Relaxed point defects in CdZnGe2O6 (R-3)

Each is one defect in a periodic cell, named by the atoms that it adds and removes. Nearby atoms may have rearranged, and its site needn't be the most stable one. Unless it was free, the lattice is the bulk crystal's, which may come from another functional.

Ge in place of one O atom (Cd8Ge17O47Zn8, charge +2), loosely relaxed in r2SCAN:
80
Lattice="-10.0792 0 0 -5.0396 -8.7289 0 -5.0396 -2.9096 9.631" pbc="T T T"
Ge -8.057 -5.492 0.318
Zn -7.357 -7.736 0.497
Zn -12.641 -7.273 0.484
Zn -4.977 -2.769 0.479
Zn -10.11 -2.862 0.566
O -8.49 -9.036 1.23
O -3.119 -2.852 1.226
O -8.251 -2.606 1.226
O -13.493 -8.777 1.328
O -10.753 -7.184 1.253
O -5.669 -7.148 1.266
O -13.524 -5.706 1.302
O -10.906 -4.575 1.266
O -5.665 -4.394 1.308
O -11.061 -1.261 1.257
O -6.029 -1.27 1.261
Ge -7.438 -4.172 2.133
Ge -15.124 -8.671 2.243
Ge -10.068 -8.731 2.19
Ge -12.601 -4.343 2.196
Ge -2.514 -1.465 2.445
Ge -7.574 -1.325 2.433
Ge -10.223 -5.842 2.525
Ge -4.999 -5.749 2.473
O -9.043 -4.629 3.217
O -9.448 -7.306 3.307
O -11.547 -8.879 3.405
O -6.564 -8.92 3.377
O -11.723 -5.551 3.449
O -6.606 -5.454 3.353
O -3.971 -4.546 3.445
O -12.005 -2.96 3.37
O -7.042 -2.862 3.383
O -4.103 -1.184 3.397
O -9.143 -1.106 3.435
O -14.635 -7.265 3.456
Cd -7.508 -7.224 4.327
Cd -10.036 -2.932 4.264
Cd -5.074 -2.893 4.346
Cd -12.681 -7.299 4.368
Cd -7.605 -4.398 5.222
Cd -15.156 -8.799 5.341
Cd -10.065 -8.747 5.293
Cd -12.624 -4.374 5.33
O -16.131 -10.533 6.216
O -8.109 -8.711 6.237
O -11.124 -7.066 6.217
O -8.481 -6.122 6.244
O -10.635 -4.382 6.205
O -8.624 -2.736 6.164
O -11.054 -10.425 6.323
O -13.171 -8.69 6.332
O -16.121 -7.1 6.314
O -5.688 -4.286 6.271
O -13.699 -2.727 6.265
O -13.614 -6.11 6.385
Ge -12.681 -10.267 7.161
Ge -17.693 -10.239 7.193
Ge -10.074 -5.862 7.197
Ge -15.221 -5.75 7.196
Ge -12.566 -7.253 7.418
Ge -7.577 -7.326 7.436
Ge -10.142 -2.991 7.378
Ge -5.084 -2.906 7.479
O -14.216 -10.405 8.269
O -9.141 -10.33 8.402
O -17.061 -8.852 8.39
O -9.192 -7.114 8.363
O -6.547 -6.029 8.429
O -11.62 -5.934 8.362
O -14.509 -4.463 8.408
O -9.425 -4.474 8.36
O -11.765 -2.782 8.365
O -6.763 -2.78 8.391
O -11.87 -8.694 8.49
O -14.06 -7.327 8.663
Zn -15.324 -9.028 9.108
Zn -7.591 -4.504 9.097
Zn -9.962 -8.701 9.226
Zn -12.63 -4.397 9.154

Ge in place of one O atom (Cd8Ge17O47Zn8, charge +4), loosely relaxed in r2SCAN:
80
Lattice="-10.0792 0 0 -5.0396 -8.7289 0 -5.0396 -2.9096 9.631" pbc="T T T"
Zn -7.624 -7.319 0.43
Zn -12.593 -7.287 0.497
Zn -9.957 -2.917 0.519
Zn -5.059 -2.901 0.462
O -8.441 -8.932 1.245
O -5.681 -7.384 1.186
O -10.834 -4.556 1.178
O -5.92 -4.571 1.234
O -3.209 -2.882 1.24
O -11.091 -1.457 1.213
O -6.015 -1.355 1.237
O -13.459 -8.91 1.271
O -10.753 -7.208 1.257
O -8.474 -5.746 1.305
O -8.182 -2.864 1.285
O -13.558 -5.621 1.372
Ge -12.414 -4.318 2.03
Ge -15.132 -8.916 2.084
Ge -5.123 -5.968 2.114
Ge -10.089 -8.747 2.165
Ge -7.555 -4.373 2.21
Ge -10.035 -5.856 2.431
Ge -7.514 -1.493 2.442
Ge -2.553 -1.454 2.404
O -6.482 -8.956 3.326
O -11.676 -5.48 3.331
O -11.539 -9.019 3.385
O -9.578 -7.352 3.407
O -6.515 -5.644 3.373
O -9.023 -4.619 3.408
O -12.125 -3.002 3.36
O -6.954 -3.023 3.41
O -9.125 -1.166 3.372
O -4.082 -1.182 3.394
O -14.476 -7.015 3.51
Cd -12.403 -7.308 4.307
Cd -7.633 -7.335 4.328
Cd -10.083 -2.907 4.285
Cd -4.938 -2.938 4.288
Ge -14.951 -5.604 4.725
Cd -15.129 -8.813 5.306
Cd -10.052 -8.772 5.327
Cd -12.475 -4.221 5.339
Cd -7.685 -4.304 5.381
O -15.882 -6.765 5.857
O -16.106 -10.483 6.246
O -13.174 -8.598 6.234
O -13.566 -5.928 6.249
O -10.553 -4.29 6.233
O -8.63 -2.591 6.245
O -11.033 -10.429 6.301
O -8.049 -8.635 6.28
O -11.105 -7.044 6.261
O -8.482 -6.123 6.307
O -13.68 -2.67 6.305
O -5.704 -4.317 6.384
Ge -17.639 -10.189 7.236
Ge -12.632 -10.133 7.197
Ge -10.105 -5.786 7.207
Ge -12.608 -7.244 7.436
Ge -15.14 -5.778 7.386
Ge -10.078 -2.885 7.472
Ge -5.077 -2.868 7.506
Ge -7.708 -7.3 7.564
O -14.16 -10.272 8.396
O -9.092 -10.277 8.437
O -16.986 -8.769 8.408
O -12.006 -8.76 8.394
O -14.258 -7.088 8.37
O -6.63 -6.028 8.352
O -11.66 -5.901 8.357
O -9.415 -4.423 8.389
O -11.728 -2.711 8.402
O -6.727 -2.702 8.415
O -9.294 -7.082 8.45
O -14.486 -4.396 8.48
Zn -10.168 -8.743 8.872
Zn -15.132 -8.737 9.145
Zn -7.568 -4.364 9.105
Zn -12.575 -4.329 9.148

Ge in place of one O atom (Cd8Ge17O47Zn8, charge +6), loosely relaxed in r2SCAN:
80
Lattice="-10.0792 0 0 -5.0396 -8.7289 0 -5.0396 -2.9096 9.631" pbc="T T T"
Zn -5.057 -2.87 0.44
Zn -12.574 -7.279 0.483
Zn -7.617 -7.309 0.451
Zn -9.98 -2.927 0.508
O -10.848 -4.551 1.122
O -13.476 -8.894 1.247
O -8.44 -8.912 1.248
O -10.745 -7.187 1.221
O -3.211 -2.861 1.188
O -8.19 -2.801 1.203
O -11.11 -1.485 1.183
O -6.017 -1.323 1.217
O -5.691 -7.386 1.259
O -8.454 -5.726 1.295
O -13.584 -5.604 1.318
O -5.932 -4.555 1.281
Ge -15.153 -8.965 2.036
Ge -12.432 -4.31 1.977
Ge -10.1 -8.717 2.15
Ge -5.115 -5.949 2.125
Ge -7.602 -4.292 2.124
Ge -10.049 -5.832 2.39
Ge -7.516 -1.452 2.411
Ge -2.592 -1.46 2.394
O -6.46 -9.001 3.322
O -11.678 -5.442 3.285
O -9.033 -4.569 3.334
O -6.964 -3.006 3.343
O -9.135 -1.184 3.336
O -11.555 -9.001 3.386
O -9.625 -7.311 3.395
O -12.251 -3.028 3.364
O -4.1 -1.137 3.387
O -6.409 -5.643 3.512
O -14.356 -6.803 3.574
Cd -10.188 -2.93 4.213
Cd -7.691 -7.459 4.253
Cd -12.33 -7.247 4.323
Cd -5.095 -2.722 4.423
Ge -5.18 -5.958 4.878
Cd -14.955 -8.97 5.296
Cd -7.788 -4.26 5.295
Cd -10.091 -8.7 5.359
Cd -12.495 -4.231 5.389
O -5.633 -4.513 5.886
O -13.72 -5.943 6.036
O -15.976 -7.103 6.081
O -16.107 -10.519 6.198
O -8.105 -8.664 6.249
O -8.451 -6.122 6.198
O -10.528 -4.287 6.199
O -8.613 -2.54 6.224
O -10.996 -10.444 6.335
O -13.083 -8.589 6.3
O -11.111 -6.991 6.281
O -13.688 -2.662 6.326
Ge -17.596 -10.151 7.206
Ge -12.603 -10.154 7.236
Ge -10.032 -5.763 7.182
Ge -7.592 -7.267 7.419
Ge -15.061 -5.764 7.399
Ge -10.062 -2.874 7.447
Ge -12.497 -7.304 7.536
Ge -4.995 -2.726 7.608
O -16.926 -8.723 8.324
O -6.573 -5.937 8.271
O -14.465 -4.326 8.349
O -14.122 -10.265 8.4
O -14.158 -7.036 8.371
O -9.182 -7.016 8.381
O -11.614 -5.886 8.365
O -9.387 -4.391 8.354
O -11.707 -2.682 8.381
O -6.677 -2.739 8.398
O -9.025 -10.204 8.488
O -11.899 -8.799 8.459
Zn -10.043 -8.624 8.912
Zn -15.117 -8.727 9.098
Zn -7.568 -4.373 9.112
Zn -12.521 -4.304 9.146

Ge in place of one O atom (Cd8Ge17O47Zn8, charge -2), loosely relaxed in r2SCAN:
80
Lattice="-10.0792 0 0 -5.0396 -8.7289 0 -5.0396 -2.9096 9.631" pbc="T T T"
Zn -7.233 -7.732 0.55
Zn -12.613 -7.287 0.482
Zn -10.066 -2.87 0.521
Zn -4.993 -2.858 0.517
Ge -8.398 -5.882 0.861
O -10.995 -4.412 1.243
O -3.156 -2.842 1.249
O -8.23 -2.702 1.197
O -11.056 -1.272 1.25
O -8.495 -9.058 1.271
O -13.451 -8.881 1.279
O -5.479 -7.226 1.254
O -13.462 -5.716 1.305
O -5.665 -4.518 1.262
O -6.007 -1.365 1.27
O -10.926 -7.373 1.411
Ge -15.06 -8.729 2.233
Ge -12.539 -4.338 2.183
Ge -7.454 -4.334 2.209
Ge -10.115 -8.782 2.258
Ge -7.565 -1.446 2.405
Ge -10.055 -5.881 2.491
Ge -4.918 -5.811 2.451
Ge -2.523 -1.461 2.453
O -6.979 -2.948 3.341
O -6.546 -8.894 3.363
O -14.511 -7.334 3.441
O -11.601 -5.494 3.416
O -3.916 -4.563 3.411
O -12.014 -2.919 3.404
O -9.148 -1.199 3.392
O -4.096 -1.247 3.429
O -11.596 -9.064 3.468
O -9.618 -7.448 3.55
O -6.439 -5.493 3.455
O -8.973 -4.625 3.556
Cd -7.591 -7.171 4.242
Cd -12.518 -7.266 4.275
Cd -5.063 -2.954 4.349
Cd -10.052 -2.95 4.308
Cd -15.182 -8.736 5.296
Cd -7.576 -4.374 5.316
Cd -12.593 -4.316 5.288
Cd -10.109 -8.773 5.371
O -16.143 -10.486 6.202
O -13.206 -8.658 6.186
O -16.186 -7.034 6.221
O -11.128 -7.005 6.196
O -13.562 -6.039 6.175
O -8.607 -2.696 6.211
O -11.085 -10.492 6.272
O -8.129 -8.682 6.251
O -8.535 -6.094 6.265
O -10.66 -4.323 6.262
O -5.635 -4.287 6.265
O -13.683 -2.683 6.268
Ge -17.686 -10.191 7.208
Ge -12.683 -10.152 7.196
Ge -15.141 -5.791 7.165
Ge -10.112 -5.828 7.219
Ge -7.594 -7.27 7.419
Ge -12.629 -7.237 7.358
Ge -10.135 -2.918 7.403
Ge -5.083 -2.888 7.474
O -14.272 -10.292 8.226
O -11.863 -8.732 8.188
O -14.272 -7.013 8.27
O -6.616 -5.935 8.343
O -9.157 -10.262 8.387
O -17.011 -8.79 8.368
O -9.225 -7.1 8.381
O -11.658 -5.936 8.354
O -14.494 -4.393 8.388
O -9.455 -4.433 8.385
O -11.787 -2.752 8.363
O -6.757 -2.757 8.405
Zn -15.211 -8.646 9.043
Zn -7.63 -4.47 9.141
Zn -10.155 -8.674 9.2
Zn -12.633 -4.39 9.166

Ge in place of one O atom (Cd8Ge17O47Zn8, charge +3, atomic moments summing to 0.8 μB), loosely relaxed in r2SCAN:
80
Lattice="-10.0792 0 0 -5.0396 -8.7289 0 -5.0396 -2.9096 9.631" pbc="T T T"
Ge -7.917 -5.49 0.291
Zn -7.284 -7.81 0.48
Zn -12.618 -7.297 0.503
Zn -5.023 -2.812 0.475
Zn -10.108 -2.863 0.556
O -8.489 -9.018 1.233
O -10.711 -7.158 1.222
O -3.161 -2.848 1.215
O -11.071 -1.271 1.247
O -13.488 -8.839 1.296
O -5.649 -7.176 1.257
O -13.564 -5.703 1.266
O -10.922 -4.575 1.257
O -5.822 -4.451 1.26
O -8.239 -2.71 1.273
O -6.033 -1.289 1.263
Ge -15.116 -8.701 2.244
Ge -10.067 -8.725 2.182
Ge -12.628 -4.339 2.171
Ge -7.478 -4.18 2.268
Ge -2.524 -1.466 2.447
Ge -7.564 -1.345 2.44
Ge -10.243 -5.835 2.522
Ge -5.029 -5.781 2.453
O -9.063 -4.616 3.224
O -9.464 -7.29 3.303
O -11.554 -8.865 3.38
O -6.558 -8.933 3.376
O -14.627 -7.28 3.436
O -11.753 -5.55 3.428
O -6.627 -5.477 3.369
O -4.019 -4.543 3.386
O -12.027 -2.97 3.357
O -7.031 -2.854 3.448
O -4.106 -1.168 3.394
O -9.138 -1.128 3.43
Cd -7.53 -7.253 4.337
Cd -10.077 -2.914 4.303
Cd -12.686 -7.305 4.364
Cd -5.036 -2.879 4.362
Cd -15.141 -8.779 5.333
Cd -10.082 -8.731 5.285
Cd -12.626 -4.391 5.318
Cd -7.619 -4.378 5.282
O -8.133 -8.707 6.248
O -11.12 -7.029 6.199
O -8.49 -6.11 6.244
O -10.643 -4.339 6.221
O -5.671 -4.27 6.249
O -8.635 -2.708 6.198
O -16.108 -10.489 6.252
O -11.038 -10.422 6.326
O -13.153 -8.682 6.326
O -16.133 -7.095 6.303
O -13.672 -2.736 6.269
O -13.631 -6.114 6.38
Ge -12.662 -10.254 7.163
Ge -17.685 -10.231 7.196
Ge -10.079 -5.826 7.192
Ge -15.237 -5.734 7.165
Ge -7.588 -7.318 7.43
Ge -12.556 -7.238 7.384
Ge -10.131 -2.949 7.42
Ge -5.066 -2.909 7.474
O -14.173 -10.345 8.325
O -9.123 -10.354 8.407
O -17.084 -8.833 8.399
O -9.201 -7.081 8.369
O -6.534 -6.032 8.42
O -11.63 -5.931 8.362
O -14.505 -4.482 8.404
O -9.43 -4.449 8.367
O -11.751 -2.752 8.396
O -6.753 -2.8 8.372
O -11.817 -8.697 8.458
O -13.99 -7.391 8.717
Zn -15.337 -8.94 9.094
Zn -7.607 -4.533 9.105
Zn -12.625 -4.377 9.149
Zn -9.888 -8.722 9.179

Ge in place of one O atom (Cd8Ge17O47Zn8, charge +5, atomic moments summing to 0.7 μB), loosely relaxed in r2SCAN:
80
Lattice="-10.0792 0 0 -5.0396 -8.7289 0 -5.0396 -2.9096 9.631" pbc="T T T"
Zn -7.602 -7.297 0.418
Zn -5.054 -2.89 0.439
Zn -12.57 -7.277 0.469
Zn -9.954 -2.925 0.528
O -10.826 -4.557 1.141
O -13.456 -8.892 1.237
O -8.419 -8.914 1.219
O -5.668 -7.36 1.236
O -10.727 -7.184 1.222
O -3.205 -2.871 1.209
O -8.17 -2.825 1.242
O -11.087 -1.464 1.177
O -6.001 -1.332 1.213
O -8.426 -5.733 1.325
O -5.911 -4.558 1.282
O -13.557 -5.616 1.354
Ge -15.13 -8.937 2.036
Ge -12.409 -4.308 1.995
Ge -10.073 -8.722 2.136
Ge -5.096 -5.942 2.151
Ge -7.562 -4.315 2.181
Ge -10.022 -5.835 2.408
Ge -7.498 -1.455 2.412
Ge -2.556 -1.447 2.38
O -6.456 -8.966 3.305
O -11.664 -5.457 3.302
O -12.149 -2.999 3.338
O -9.112 -1.146 3.34
O -11.527 -8.992 3.363
O -9.578 -7.324 3.388
O -9.023 -4.572 3.37
O -6.952 -2.991 3.382
O -4.069 -1.141 3.369
O -6.436 -5.594 3.505
O -14.427 -6.89 3.593
Cd -7.635 -7.382 4.283
Cd -12.371 -7.279 4.297
Cd -10.115 -2.881 4.255
Cd -4.992 -2.821 4.324
Ge -5.015 -5.692 4.85
Cd -15.065 -8.854 5.288
Cd -10.07 -8.728 5.326
Cd -7.753 -4.286 5.341
Cd -12.469 -4.244 5.308
O -15.944 -6.908 5.982
O -16.103 -10.488 6.218
O -13.135 -8.596 6.248
O -8.076 -8.649 6.243
O -13.65 -5.921 6.158
O -5.679 -4.413 6.201
O -10.549 -4.285 6.214
O -8.631 -2.565 6.218
O -11.017 -10.449 6.268
O -11.12 -7.014 6.252
O -8.483 -6.122 6.251
O -13.673 -2.687 6.274
Ge -17.63 -10.177 7.201
Ge -12.612 -10.149 7.19
Ge -10.084 -5.776 7.19
Ge -15.129 -5.802 7.421
Ge -12.564 -7.279 7.465
Ge -7.663 -7.282 7.48
Ge -10.075 -2.878 7.452
Ge -5.043 -2.843 7.488
O -6.626 -5.999 8.34
O -11.655 -5.898 8.345
O -14.134 -10.273 8.384
O -9.076 -10.27 8.411
O -16.97 -8.75 8.352
O -11.951 -8.788 8.403
O -14.21 -7.083 8.376
O -9.257 -7.062 8.405
O -14.486 -4.376 8.41
O -9.412 -4.411 8.365
O -11.723 -2.692 8.384
O -6.698 -2.737 8.362
Zn -10.103 -8.713 8.879
Zn -15.136 -8.749 9.104
Zn -7.579 -4.362 9.098
Zn -12.564 -4.315 9.123

Ge in place of one O atom (Cd8Ge17O47Zn8, charge -1, atomic moments summing to 0.7 μB), loosely relaxed in r2SCAN:
80
Lattice="-10.0792 0 0 -5.0396 -8.7289 0 -5.0396 -2.9096 9.631" pbc="T T T"
Zn -7.18 -7.784 0.503
Zn -12.642 -7.293 0.481
Zn -10.07 -2.848 0.538
Zn -4.994 -2.843 0.508
Ge -8.322 -5.906 0.871
O -10.987 -4.438 1.217
O -3.15 -2.831 1.242
O -8.223 -2.718 1.221
O -8.485 -9.034 1.257
O -13.456 -8.888 1.287
O -10.91 -7.329 1.345
O -5.485 -7.219 1.266
O -13.476 -5.708 1.302
O -5.66 -4.489 1.28
O -11.054 -1.256 1.256
O -6.009 -1.346 1.264
Ge -10.106 -8.747 2.22
Ge -12.552 -4.331 2.175
Ge -7.441 -4.308 2.205
Ge -15.058 -8.719 2.253
Ge -10.072 -5.835 2.413
Ge -7.553 -1.43 2.418
Ge -4.926 -5.8 2.46
Ge -2.525 -1.444 2.452
O -11.578 -9.007 3.442
O -6.541 -8.894 3.373
O -11.6 -5.489 3.389
O -6.463 -5.496 3.448
O -3.921 -4.557 3.419
O -12.013 -2.917 3.384
O -6.975 -2.932 3.36
O -9.137 -1.192 3.404
O -4.102 -1.214 3.415
O -9.571 -7.386 3.453
O -14.517 -7.319 3.454
O -8.985 -4.613 3.484
Cd -12.527 -7.243 4.286
Cd -7.581 -7.184 4.282
Cd -10.057 -2.952 4.314
Cd -5.048 -2.934 4.352
Cd -10.113 -8.757 5.331
Cd -15.169 -8.747 5.309
Cd -7.579 -4.364 5.31
Cd -12.6 -4.345 5.292
O -16.149 -10.484 6.214
O -13.191 -8.661 6.193
O -8.146 -8.685 6.247
O -11.131 -7.013 6.2
O -13.572 -6.059 6.235
O -8.62 -2.693 6.223
O -11.079 -10.487 6.267
O -16.18 -7.06 6.251
O -8.528 -6.091 6.267
O -10.663 -4.321 6.259
O -5.635 -4.317 6.274
O -13.685 -2.702 6.266
Ge -17.702 -10.197 7.207
Ge -12.676 -10.158 7.191
Ge -15.15 -5.819 7.208
Ge -10.115 -5.826 7.215
Ge -12.624 -7.254 7.381
Ge -7.602 -7.282 7.426
Ge -10.142 -2.912 7.413
Ge -5.089 -2.914 7.462
O -14.271 -10.276 8.247
O -11.872 -8.744 8.225
O -14.268 -7.084 8.337
O -9.173 -10.285 8.383
O -17.041 -8.804 8.378
O -9.228 -7.093 8.38
O -6.615 -5.962 8.369
O -11.658 -5.942 8.36
O -14.497 -4.42 8.404
O -9.462 -4.43 8.383
O -11.793 -2.753 8.366
O -6.767 -2.787 8.378
Zn -15.252 -8.709 9.064
Zn -7.639 -4.492 9.125
Zn -10.131 -8.673 9.199
Zn -12.629 -4.393 9.165

Ge in place of one Cd atom (Cd7Ge17O48Zn8, charge +2), loosely relaxed in r2SCAN:
80
Lattice="-10.0792 0 0 -5.0396 -8.7289 0 -5.0396 -2.9096 9.631" pbc="T T T"
Zn -12.628 -7.286 0.509
Zn -7.53 -7.313 0.502
Zn -10.049 -2.878 0.492
Zn -5.027 -2.914 0.514
O -10.753 -7.229 1.194
O -8.509 -5.715 1.195
O -5.907 -4.561 1.227
O -10.939 -4.526 1.191
O -3.147 -2.837 1.212
O -6.026 -1.327 1.226
O -8.38 -8.913 1.287
O -13.587 -5.737 1.279
O -8.237 -2.811 1.29
O -13.485 -8.904 1.389
O -5.699 -7.23 1.356
O -11.018 -1.331 1.379
Ge -12.582 -4.37 2.149
Ge -10.066 -8.73 2.157
Ge -7.556 -4.37 2.158
Ge -15.117 -8.721 2.283
Ge -10.067 -5.825 2.353
Ge -5.039 -5.809 2.461
Ge -7.529 -1.45 2.467
Ge -2.507 -1.471 2.466
O -9.539 -7.326 3.329
O -11.633 -5.533 3.325
O -9.035 -4.619 3.333
O -11.548 -8.954 3.389
O -6.615 -5.532 3.385
O -3.999 -4.58 3.368
O -12.042 -2.978 3.382
O -7.007 -2.963 3.386
O -4.095 -1.194 3.374
O -14.204 -9.821 3.645
O -6.462 -8.969 3.601
O -14.607 -7.363 3.577
Cd -12.532 -7.233 4.303
Cd -7.616 -7.244 4.309
Cd -10.061 -2.998 4.304
Cd -5.035 -2.921 4.349
Ge -15.098 -8.766 5.24
Cd -10.086 -8.77 5.28
Cd -7.521 -4.388 5.29
Cd -12.597 -4.348 5.277
O -15.929 -10.212 6.131
O -13.428 -8.725 6.141
O -15.951 -7.319 6.111
O -11.125 -7.085 6.238
O -13.494 -6.079 6.25
O -8.469 -6.134 6.242
O -10.615 -4.303 6.24
O -11.037 -10.484 6.269
O -8.145 -8.687 6.26
O -5.556 -4.355 6.262
O -13.606 -2.676 6.266
O -8.565 -2.747 6.259
Ge -17.619 -10.166 7.188
Ge -12.625 -10.219 7.193
Ge -15.079 -5.874 7.175
Ge -10.076 -5.842 7.198
Ge -12.602 -7.235 7.448
Ge -7.609 -7.34 7.458
Ge -10.005 -2.956 7.458
Ge -5.028 -2.93 7.489
O -6.572 -6.005 8.233
O -11.678 -2.73 8.247
O -11.958 -8.793 8.253
O -14.128 -10.328 8.383
O -9.081 -10.323 8.428
O -16.969 -8.812 8.38
O -14.233 -7.11 8.372
O -9.227 -7.123 8.38
O -11.609 -5.934 8.375
O -14.446 -4.461 8.423
O -9.387 -4.47 8.385
O -6.682 -2.754 8.421
Zn -15.113 -8.742 9.109
Zn -10.108 -8.743 9.14
Zn -12.562 -4.359 9.128
Zn -7.538 -4.428 9.134

Ge in place of one Cd atom (Cd7Ge17O48Zn8, charge +1, atomic moments summing to 0.9 μB), relaxed in r2SCAN:
80
Lattice="-10.0792 0 0 -5.0396 -8.7289 0 -5.0396 -2.9096 9.631" pbc="T T T"
Zn -12.605 -7.271 0.537
Zn -7.554 -7.308 0.54
Zn -10.044 -2.914 0.539
Zn -5.027 -2.919 0.498
O -13.459 -8.913 1.237
O -8.429 -8.934 1.226
O -10.741 -7.22 1.23
O -5.702 -7.225 1.237
O -13.573 -5.698 1.226
O -8.525 -5.718 1.231
O -10.936 -4.551 1.23
O -5.906 -4.562 1.214
O -8.197 -2.858 1.225
O -3.164 -2.859 1.213
O -11.041 -1.353 1.238
O -6.01 -1.338 1.215
Ge -15.108 -8.741 2.204
Ge -10.07 -8.74 2.163
Ge -12.588 -4.376 2.163
Ge -7.548 -4.377 2.163
Ge -10.067 -5.83 2.416
Ge -5.031 -5.825 2.406
Ge -7.542 -1.466 2.407
Ge -2.511 -1.471 2.407
O -11.56 -8.958 3.365
O -6.533 -8.976 3.362
O -14.561 -7.322 3.36
O -9.505 -7.339 3.358
O -11.656 -5.565 3.358
O -6.614 -5.557 3.364
O -9.046 -4.587 3.358
O -4.006 -4.586 3.355
O -12.034 -2.977 3.365
O -6.984 -2.976 3.356
O -9.112 -1.195 3.361
O -4.098 -1.202 3.355
Cd -12.618 -7.294 4.307
Cd -7.527 -7.306 4.308
Cd -10.064 -2.891 4.306
Cd -5.03 -2.921 4.328
Cd -10.066 -8.743 5.267
Cd -12.591 -4.381 5.267
Cd -7.551 -4.375 5.267
Ge -15.107 -8.743 5.55
O -11.133 -7.08 6.248
O -8.46 -6.131 6.247
O -10.616 -4.287 6.247
O -11.032 -10.459 6.257
O -15.954 -10.258 6.275
O -13.371 -8.714 6.275
O -8.119 -8.686 6.276
O -15.999 -7.254 6.275
O -13.518 -6.094 6.275
O -5.581 -4.352 6.258
O -13.593 -2.686 6.257
O -8.571 -2.715 6.274
Ge -17.649 -10.177 7.243
Ge -12.597 -10.224 7.242
Ge -15.083 -5.828 7.242
Ge -10.072 -5.833 7.189
Ge -7.598 -7.319 7.49
Ge -12.594 -7.231 7.49
Ge -10.019 -2.947 7.488
Ge -5.03 -2.922 7.456
O -11.941 -8.785 8.312
O -6.581 -5.976 8.31
O -11.691 -2.738 8.309
O -14.124 -10.326 8.42
O -9.102 -10.316 8.397
O -16.977 -8.807 8.422
O -14.232 -7.096 8.421
O -9.235 -7.117 8.38
O -11.604 -5.914 8.379
O -9.377 -4.467 8.379
O -14.44 -4.432 8.396
O -6.672 -2.751 8.396
Zn -15.111 -8.743 9.176
Zn -10.1 -8.749 9.157
Zn -7.527 -4.396 9.156
Zn -12.585 -4.345 9.155

Ge in place of one Zn atom (Cd8Ge17O48Zn7, charge +2), loosely relaxed in r2SCAN:
80
Lattice="-10.0792 0 0 -5.0396 -8.7289 0 -5.0396 -2.9096 9.631" pbc="T T T"
Zn -12.673 -7.319 0.509
Zn -7.482 -7.312 0.511
Zn -5.036 -2.907 0.477
Zn -10.083 -2.823 0.508
O -10.735 -7.133 1.108
O -8.609 -5.727 1.109
O -10.895 -4.591 1.109
O -13.49 -8.93 1.245
O -8.432 -8.908 1.215
O -5.678 -7.215 1.243
O -13.578 -5.7 1.214
O -5.915 -4.544 1.211
O -8.227 -2.845 1.214
O -3.182 -2.847 1.214
O -11.067 -1.309 1.245
O -6.018 -1.333 1.215
Ge -10.063 -8.754 2.138
Ge -12.63 -4.366 2.136
Ge -7.548 -4.338 2.134
Ge -15.12 -8.729 2.203
Ge -10.08 -5.818 2.442
Ge -5.05 -5.821 2.408
Ge -2.511 -1.46 2.409
Ge -7.557 -1.444 2.41
O -11.563 -8.905 3.313
O -9.515 -7.332 3.303
O -11.674 -5.554 3.303
O -6.666 -5.559 3.31
O -9.055 -4.57 3.303
O -12.015 -2.992 3.313
O -6.543 -8.955 3.386
O -14.568 -7.315 3.384
O -4.022 -4.585 3.356
O -7.004 -2.956 3.356
O -9.132 -1.186 3.385
O -4.097 -1.187 3.356
Cd -12.604 -7.282 4.342
Cd -7.553 -7.271 4.342
Cd -10.087 -2.902 4.342
Cd -5.042 -2.908 4.338
Cd -15.12 -8.729 5.31
Cd -10.042 -8.727 5.284
Cd -12.617 -4.4 5.283
Cd -7.582 -4.334 5.282
O -11.107 -7.058 6.24
O -8.499 -6.089 6.241
O -10.639 -4.311 6.241
O -16.063 -10.463 6.261
O -10.993 -10.44 6.276
O -13.147 -8.676 6.261
O -16.153 -7.047 6.26
O -5.623 -4.296 6.276
O -13.627 -2.72 6.276
O -8.096 -8.688 6.356
O -13.561 -6.103 6.354
O -8.586 -2.668 6.355
Ge -17.635 -10.231 7.217
Ge -12.565 -10.156 7.216
Ge -15.166 -5.802 7.215
Ge -10.084 -5.82 7.199
Ge -12.585 -7.295 7.46
Ge -7.551 -7.247 7.461
Ge -10.108 -2.912 7.46
Ge -5.042 -2.909 7.475
O -9.069 -10.299 8.414
O -14.258 -10.153 8.433
O -16.79 -8.768 8.434
O -11.923 -8.794 8.399
O -14.322 -7.266 8.433
O -9.189 -7.087 8.386
O -11.629 -5.957 8.385
O -6.589 -5.924 8.399
O -14.471 -4.459 8.414
O -9.431 -4.414 8.386
O -11.737 -2.74 8.4
O -6.709 -2.7 8.415
Zn -10.067 -8.713 9.129
Zn -12.599 -4.386 9.133
Zn -7.585 -4.356 9.132
Ge -15.121 -8.728 9.302
